Relaxed structures: F-43m CdSe(100) on I-4 Cu2ZnGeTe4(100)

4 cells of CdSe(100) on 1 of Cu2ZnGeTe4(100), with [010] along [010]; the film is strained by −1.9% and −2.4% in the plane and +3.2% along its normal. The learned potential PET-MAD placed the film on the substrate, for up to three pairs of terminations. DFT then relaxed up to 6 Å on each side of the interface, with the rest of the substrate held and the rest of the film rigid, and the same atoms of each slab alone.

The interface (32 Cd, 16 Cu, 8 Ge, 32 Se, 32 Te and 8 Zn atoms), relaxed in r2SCAN+rVV10:
128
Lattice="5.9938 0 0 0 11.93 0 0 0 64" pbc="T T F"
Te 4.768 1.416 7.192
Te 1.257 4.609 7.155
Ge 0.028 3.064 8.725
Zn 3.227 0.761 9.014
Cu 2.703 5.321 8.976
Cu 0.016 8.982 9.918
Te 1.702 7.307 10.298
Te 4.49 4.423 10.425
Te 4.277 10.586 10.362
Te 1.372 1.569 10.506
Cu 2.991 2.973 11.913
Zn 0.014 5.985 11.883
Ge 2.981 8.937 11.945
Cu 5.935 11.85 11.869
Te 4.501 1.475 13.347
Te 1.565 4.49 13.419
Te 1.432 10.455 13.408
Te 4.489 7.44 13.48
Zn 2.997 0 14.912
Ge 0 2.983 14.912
Cu 2.997 5.965 14.912
Cu 0 8.947 14.912
Te 1.504 7.44 16.344
Te 4.429 4.49 16.405
Te 4.562 10.455 16.416
Te 1.493 1.475 16.477
Cu 0 0 17.909
Cu 2.997 2.983 17.909
Zn 0 5.965 17.909
Ge 2.997 8.947 17.909
Te 4.501 1.475 19.341
Te 1.565 4.49 19.413
Te 1.432 10.455 19.401
Te 4.489 7.44 19.474
Zn 2.997 0 20.906
Ge 0 2.983 20.906
Cu 2.997 5.965 20.906
Cu 0 8.947 20.906
Te 1.504 7.44 22.338
Te 4.429 4.49 22.398
Te 4.562 10.455 22.41
Te 1.493 1.475 22.471
Cu 0 0 23.903
Cu 2.997 2.983 23.903
Zn 0 5.965 23.903
Ge 2.997 8.947 23.903
Te 4.501 1.475 25.335
Te 1.565 4.49 25.407
Te 1.432 10.455 25.395
Te 4.489 7.44 25.467
Zn 2.965 0.033 26.91
Ge 0.001 2.979 26.894
Cu 3.026 5.938 26.911
Cu 5.983 8.954 26.889
Te 1.483 7.416 28.288
Te 4.455 4.463 28.412
Te 4.57 10.48 28.376
Te 1.468 1.505 28.487
Ge 2.963 8.972 29.79
Cu 5.845 0.127 29.909
Cu 3.019 2.966 29.942
Zn 0.176 5.803 29.892
Se 4.475 1.552 31.234
Se 1.547 4.383 31.27
Te 4.479 7.389 31.304
Te 1.481 10.577 31.27
Cd 5.957 2.962 32.826
Cd 3.173 0.179 32.984
Cd 2.817 5.82 33.019
Cd 0.024 8.99 33.058
Se 1.477 1.533 34.497
Se 4.5 4.446 34.502
Se 1.475 7.439 34.587
Se 4.493 10.477 34.578
Cd 0.034 0.049 36.113
Cd 2.981 2.987 36.097
Cd 5.936 5.932 36.121
Cd 2.991 8.96 36.121
Se 4.484 1.5 37.683
Se 1.487 4.482 37.683
Se 4.484 7.465 37.683
Se 1.487 10.447 37.683
Cd 2.985 0.009 39.26
Cd 5.982 2.991 39.26
Cd 2.985 5.974 39.26
Cd 5.982 8.956 39.26
Se 1.487 1.5 40.836
Se 4.484 4.482 40.836
Se 1.487 7.465 40.836
Se 4.484 10.447 40.836
Cd 5.982 0.009 42.412
Cd 2.985 2.991 42.412
Cd 5.982 5.974 42.412
Cd 2.985 8.956 42.412
Se 4.484 1.5 43.989
Se 1.487 4.482 43.989
Se 4.484 7.465 43.989
Se 1.487 10.447 43.989
Cd 2.985 0.009 45.565
Cd 5.982 2.991 45.565
Cd 2.985 5.974 45.565
Cd 5.982 8.956 45.565
Se 1.487 1.5 47.142
Se 4.484 4.482 47.142
Se 1.487 7.465 47.142
Se 4.484 10.447 47.142
Cd 5.982 0.009 48.718
Cd 2.985 2.991 48.718
Cd 5.982 5.974 48.718
Cd 2.985 8.956 48.718
Se 4.484 1.5 50.294
Se 1.487 4.482 50.294
Se 4.484 7.465 50.294
Se 1.487 10.447 50.294
Cd 0.001 3.006 51.866
Cd 2.972 5.958 51.866
Cd 0.001 8.971 51.866
Cd 2.972 11.924 51.866
Se 1.491 1.504 53.453
Se 4.489 4.485 53.454
Se 1.491 7.469 53.453
Se 4.489 10.45 53.454
Cd 5.647 0.362 54.965
Cd 3.335 2.654 54.967
Cd 5.647 6.327 54.965
Cd 3.335 8.619 54.967
Se 4.455 1.469 56.855
Se 4.455 7.434 56.855

The strained slab of F-43m CdSe(100) alone (32 Cd and 32 Se atoms), relaxed in r2SCAN+rVV10:
64
Lattice="5.9938 0 0 0 11.93 0 0 0 40.32" pbc="T T F"
Se 1.487 4.479 7.293
Se 1.487 10.444 7.293
Cd 0.328 3.34 9.186
Cd 2.637 5.627 9.185
Cd 0.328 9.305 9.186
Cd 2.637 11.592 9.185
Se 1.48 1.499 10.695
Se 4.477 4.483 10.697
Se 1.48 7.464 10.695
Se 4.477 10.448 10.697
Cd 5.967 0.02 12.284
Cd 2.996 2.971 12.282
Cd 5.967 5.985 12.284
Cd 2.996 8.936 12.282
Se 4.478 1.494 13.855
Se 1.481 4.477 13.855
Se 4.478 7.459 13.855
Se 1.481 10.442 13.855
Cd 2.979 0.003 15.431
Cd 5.976 2.986 15.431
Cd 2.979 5.968 15.431
Cd 5.976 8.951 15.431
Se 1.481 1.494 17.007
Se 4.478 4.477 17.007
Se 1.481 7.459 17.007
Se 4.478 10.442 17.007
Cd 5.976 0.003 18.584
Cd 2.979 2.986 18.584
Cd 5.976 5.968 18.584
Cd 2.979 8.951 18.584
Se 4.478 1.494 20.16
Se 1.481 4.477 20.16
Se 4.478 7.459 20.16
Se 1.481 10.442 20.16
Cd 2.979 0.003 21.737
Cd 5.976 2.986 21.737
Cd 2.979 5.968 21.737
Cd 5.976 8.951 21.737
Se 1.481 1.494 23.313
Se 4.478 4.477 23.313
Se 1.481 7.459 23.313
Se 4.478 10.442 23.313
Cd 5.976 0.003 24.889
Cd 2.979 2.986 24.889
Cd 5.976 5.968 24.889
Cd 2.979 8.951 24.889
Se 4.478 1.494 26.466
Se 1.481 4.477 26.466
Se 4.478 7.459 26.466
Se 1.481 10.442 26.466
Cd 5.989 3 28.038
Cd 2.966 5.953 28.038
Cd 5.989 8.965 28.038
Cd 2.966 11.918 28.038
Se 1.485 1.498 29.625
Se 4.483 4.48 29.625
Se 1.485 7.463 29.625
Se 4.483 10.445 29.625
Cd 5.641 0.357 31.136
Cd 3.329 2.649 31.138
Cd 5.641 6.322 31.136
Cd 3.329 8.614 31.138
Se 4.449 1.464 33.027
Se 4.449 7.429 33.027

The interface (32 Cd, 16 Cu, 8 Ge, 32 Se, 32 Te and 8 Zn atoms), relaxed in r2SCAN+rVV10:
128
Lattice="5.9938 0 0 0 11.93 0 0 0 64" pbc="T T F"
Te 0.993 11.089 7.131
Te 4.999 1.145 7.336
Ge 0.539 3.12 8.559
Zn 2.905 0.108 8.785
Cu 0.443 9.621 9.052
Cu 3.014 5.899 9.565
Te 4.635 4.226 10.203
Te 1.389 7.577 10.203
Te 4.413 10.474 10.285
Te 1.523 1.527 10.451
Cu 3.034 3.007 11.841
Zn 5.919 5.911 11.763
Ge 2.985 8.943 11.833
Cu 5.96 11.893 11.756
Te 4.501 1.475 13.234
Te 1.565 4.49 13.306
Te 1.432 10.455 13.294
Te 4.489 7.44 13.367
Zn 2.997 0 14.799
Ge 0 2.983 14.799
Cu 2.997 5.965 14.799
Cu 0 8.947 14.799
Te 1.504 7.44 16.231
Te 4.429 4.49 16.291
Te 4.562 10.455 16.303
Te 1.493 1.475 16.364
Cu 0 0 17.796
Cu 2.997 2.983 17.796
Zn 0 5.965 17.796
Ge 2.997 8.947 17.796
Te 4.501 1.475 19.228
Te 1.565 4.49 19.3
Te 1.432 10.455 19.288
Te 4.489 7.44 19.36
Zn 2.997 0 20.793
Ge 0 2.983 20.793
Cu 2.997 5.965 20.793
Cu 0 8.947 20.793
Te 1.504 7.44 22.225
Te 4.429 4.49 22.285
Te 4.562 10.455 22.297
Te 1.493 1.475 22.357
Cu 0 0 23.789
Cu 2.997 2.983 23.789
Zn 0 5.965 23.789
Ge 2.997 8.947 23.789
Te 4.501 1.475 25.221
Te 1.565 4.49 25.294
Te 1.432 10.455 25.282
Te 4.489 7.44 25.354
Ge 0.047 2.933 26.764
Cu 2.997 5.958 26.791
Cu 5.945 8.986 26.755
Zn 3.037 11.887 26.831
Te 4.412 4.379 28.22
Te 1.525 7.541 28.152
Te 1.5 1.481 28.446
Te 4.587 10.452 28.365
Zn 0.023 5.954 29.481
Cu 5.433 0.579 29.613
Cu 3.225 2.857 29.9
Ge 2.646 9.301 29.888
Te 4.069 7.192 30.909
Te 1.387 4.405 31.257
Se 4.21 1.303 31.471
Se 5.895 8.774 31.776
Cd 0.465 1.807 32.718
Cd 3.823 3.769 32.748
Cd 1.081 6.663 32.991
Cd 4.246 9.735 33.559
Se 5.229 5.315 34.447
Se 2.278 2.424 34.535
Se 2.353 8.352 34.627
Se 5.561 11.652 34.612
Cd 3.772 0.909 36.122
Cd 0.777 3.907 36.112
Cd 3.862 6.797 36.149
Cd 0.785 9.902 36.15
Se 5.299 2.403 37.708
Se 2.302 5.385 37.708
Se 5.299 8.368 37.708
Se 2.302 11.35 37.708
Cd 0.804 0.912 39.284
Cd 3.801 3.894 39.284
Cd 0.804 6.877 39.284
Cd 3.801 9.859 39.284
Se 2.302 2.403 40.86
Se 5.299 5.385 40.86
Se 2.302 8.368 40.86
Se 5.299 11.35 40.86
Cd 3.801 0.912 42.437
Cd 0.804 3.894 42.437
Cd 3.801 6.877 42.437
Cd 0.804 9.859 42.437
Se 5.299 2.403 44.013
Se 2.302 5.385 44.013
Se 5.299 8.368 44.013
Se 2.302 11.35 44.013
Cd 0.804 0.912 45.589
Cd 3.801 3.894 45.589
Cd 0.804 6.877 45.589
Cd 3.801 9.859 45.589
Se 2.302 2.403 47.166
Se 5.299 5.385 47.166
Se 2.302 8.368 47.166
Se 5.299 11.35 47.166
Cd 3.801 0.912 48.742
Cd 0.804 3.894 48.742
Cd 3.801 6.877 48.742
Cd 0.804 9.859 48.742
Se 5.299 2.403 50.318
Se 2.302 5.385 50.318
Se 5.299 8.368 50.318
Se 2.302 11.35 50.318
Cd 0.791 0.927 51.891
Cd 3.814 3.88 51.891
Cd 0.791 6.892 51.891
Cd 3.814 9.845 51.891
Se 2.307 2.4 53.478
Se 5.303 5.381 53.477
Se 2.307 8.365 53.478
Se 5.303 11.346 53.477
Cd 3.466 0.558 54.989
Cd 1.154 4.231 54.991
Cd 3.466 6.523 54.989
Cd 1.154 10.196 54.991
Se 2.274 5.416 56.88
Se 2.274 11.381 56.88

The interface (32 Cd, 16 Cu, 8 Ge, 32 Se, 32 Te and 8 Zn atoms), relaxed in r2SCAN+rVV10:
128
Lattice="5.9938 0 0 0 11.93 0 0 0 64" pbc="T T F"
Te 4.768 1.416 7.413
Te 1.257 4.609 7.377
Ge 0.028 3.064 8.947
Zn 3.227 0.761 9.235
Cu 2.703 5.321 9.197
Cu 0.016 8.982 10.139
Te 1.702 7.307 10.519
Te 4.49 4.423 10.646
Te 4.277 10.586 10.583
Te 1.372 1.569 10.727
Cu 2.991 2.973 12.134
Zn 0.014 5.985 12.104
Cu 5.935 11.85 12.09
Ge 2.981 8.937 12.166
Te 4.501 1.475 13.569
Te 1.565 4.49 13.641
Te 1.432 10.455 13.629
Te 4.489 7.44 13.701
Zn 2.997 0 15.133
Ge 0 2.983 15.133
Cu 2.997 5.965 15.133
Cu 0 8.947 15.133
Te 4.429 4.49 16.626
Te 1.504 7.44 16.565
Te 4.562 10.455 16.638
Te 1.493 1.475 16.698
Cu 0 0 18.13
Cu 2.997 2.983 18.13
Zn 0 5.965 18.13
Ge 2.997 8.947 18.13
Te 4.501 1.475 19.562
Te 1.565 4.49 19.634
Te 1.432 10.455 19.623
Te 4.489 7.44 19.695
Zn 2.997 0 21.127
Ge 0 2.983 21.127
Cu 2.997 5.965 21.127
Cu 0 8.947 21.127
Te 4.429 4.49 22.62
Te 1.504 7.44 22.559
Te 4.562 10.455 22.631
Te 1.493 1.475 22.692
Cu 0 0 24.124
Cu 2.997 2.983 24.124
Zn 0 5.965 24.124
Ge 2.997 8.947 24.124
Te 4.501 1.475 25.556
Te 1.565 4.49 25.628
Te 1.432 10.455 25.616
Te 4.489 7.44 25.689
Ge 0.023 2.966 27.084
Cu 0.013 8.934 27.115
Zn 2.978 0.025 27.167
Cu 3.061 5.879 27.157
Te 1.614 7.513 28.517
Te 4.498 10.367 28.608
Te 4.68 4.593 28.674
Te 1.283 1.352 28.763
Cu 2.974 2.996 29.225
Zn 5.776 6.665 30.012
Cu 0.228 11.333 30.061
Ge 2.949 9.015 30.28
Te 4.14 7.254 31.804
Te 1.854 10.788 31.802
Cd 0.066 9.03 33.426
Cd 5.987 2.946 34.224
Se 1.747 1.24 34.339
Se 4.259 4.68 34.312
Se 1.646 7.239 34.33
Se 4.357 10.656 34.39
Cd 5.953 6.037 35.94
Cd 3.019 8.917 35.852
Cd 3.007 2.976 35.983
Cd 0.064 11.823 35.994
Se 4.537 1.473 37.512
Se 1.463 4.472 37.501
Se 4.471 7.474 37.54
Se 1.561 10.363 37.548
Cd 0.009 2.966 39.095
Cd 3.005 5.948 39.095
Cd 0.009 8.931 39.095
Cd 3.005 11.913 39.095
Se 1.507 1.475 40.672
Se 4.504 4.457 40.672
Se 1.507 7.44 40.672
Se 4.504 10.422 40.672
Cd 3.005 2.966 42.248
Cd 0.009 5.948 42.248
Cd 3.005 8.931 42.248
Cd 0.009 11.913 42.248
Se 4.504 1.475 43.825
Se 1.507 4.457 43.825
Se 4.504 7.44 43.825
Se 1.507 10.422 43.825
Cd 0.009 2.966 45.401
Cd 3.005 5.948 45.401
Cd 0.009 8.931 45.401
Cd 3.005 11.913 45.401
Se 1.507 1.475 46.977
Se 4.504 4.457 46.977
Se 1.507 7.44 46.977
Se 4.504 10.422 46.977
Cd 3.005 2.966 48.553
Cd 0.009 5.948 48.553
Cd 3.005 8.931 48.553
Cd 0.009 11.913 48.553
Se 4.504 1.475 50.13
Se 1.507 4.457 50.13
Se 4.504 7.44 50.13
Se 1.507 10.422 50.13
Cd 0.009 2.966 51.706
Cd 3.005 5.948 51.706
Cd 0.009 8.931 51.706
Cd 3.005 11.913 51.706
Se 1.51 1.46 53.272
Se 4.491 4.463 53.272
Se 1.51 7.425 53.272
Se 4.491 10.428 53.272
Cd 2.999 2.964 54.863
Cd 0.004 5.943 54.87
Cd 2.999 8.929 54.863
Cd 0.004 11.908 54.87
Se 4.733 1.708 56.469
Se 1.278 4.225 56.474
Se 4.733 7.673 56.469
Se 1.278 10.19 56.474
Cd 3.007 5.948 56.619
Cd 3.007 11.913 56.619

The strained slab of F-43m CdSe(100) alone (32 Cd and 32 Se atoms), relaxed in r2SCAN+rVV10:
64
Lattice="5.9938 0 0 0 11.93 0 0 0 35.84" pbc="T T F"
Cd 0 2.964 6.704
Cd 0.001 8.93 6.703
Se 1.731 1.241 6.844
Se 4.271 4.69 6.849
Se 1.73 7.205 6.844
Se 4.271 10.655 6.85
Cd 3.001 2.963 8.448
Cd 3 8.927 8.449
Cd 0.006 5.948 8.457
Cd 0.007 11.913 8.457
Se 4.507 1.484 10.047
Se 1.495 4.445 10.046
Se 4.507 7.449 10.047
Se 1.496 10.41 10.047
Cd 0.005 2.963 11.613
Cd 3.002 5.946 11.613
Cd 0.005 8.928 11.613
Cd 3.002 11.911 11.613
Se 1.504 1.472 13.189
Se 4.5 4.454 13.189
Se 1.504 7.437 13.189
Se 4.5 10.419 13.189
Cd 3.002 2.963 14.765
Cd 0.005 5.946 14.765
Cd 3.002 8.928 14.765
Cd 0.005 11.911 14.765
Se 4.5 1.472 16.342
Se 1.504 4.454 16.342
Se 4.5 7.437 16.342
Se 1.504 10.419 16.342
Cd 0.005 2.963 17.918
Cd 3.002 5.946 17.918
Cd 0.005 8.928 17.918
Cd 3.002 11.911 17.918
Se 1.504 1.472 19.494
Se 4.5 4.454 19.494
Se 1.504 7.437 19.494
Se 4.5 10.419 19.494
Cd 3.002 2.963 21.071
Cd 0.005 5.946 21.071
Cd 3.002 8.928 21.071
Cd 0.005 11.911 21.071
Se 4.5 1.472 22.647
Se 1.504 4.454 22.647
Se 4.5 7.437 22.647
Se 1.504 10.419 22.647
Cd 0.005 2.963 24.224
Cd 3.002 5.946 24.224
Cd 0.005 8.928 24.224
Cd 3.002 11.911 24.224
Se 1.507 1.457 25.789
Se 4.488 4.46 25.789
Se 1.507 7.422 25.789
Se 4.488 10.425 25.789
Cd 2.995 2.961 27.38
Cd 0 5.941 27.387
Cd 2.995 8.926 27.38
Cd 0 11.905 27.387
Se 4.729 1.705 28.986
Se 1.274 4.222 28.992
Se 4.729 7.67 28.986
Se 1.274 10.187 28.992
Cd 3.003 5.945 29.137
Cd 3.003 11.91 29.137
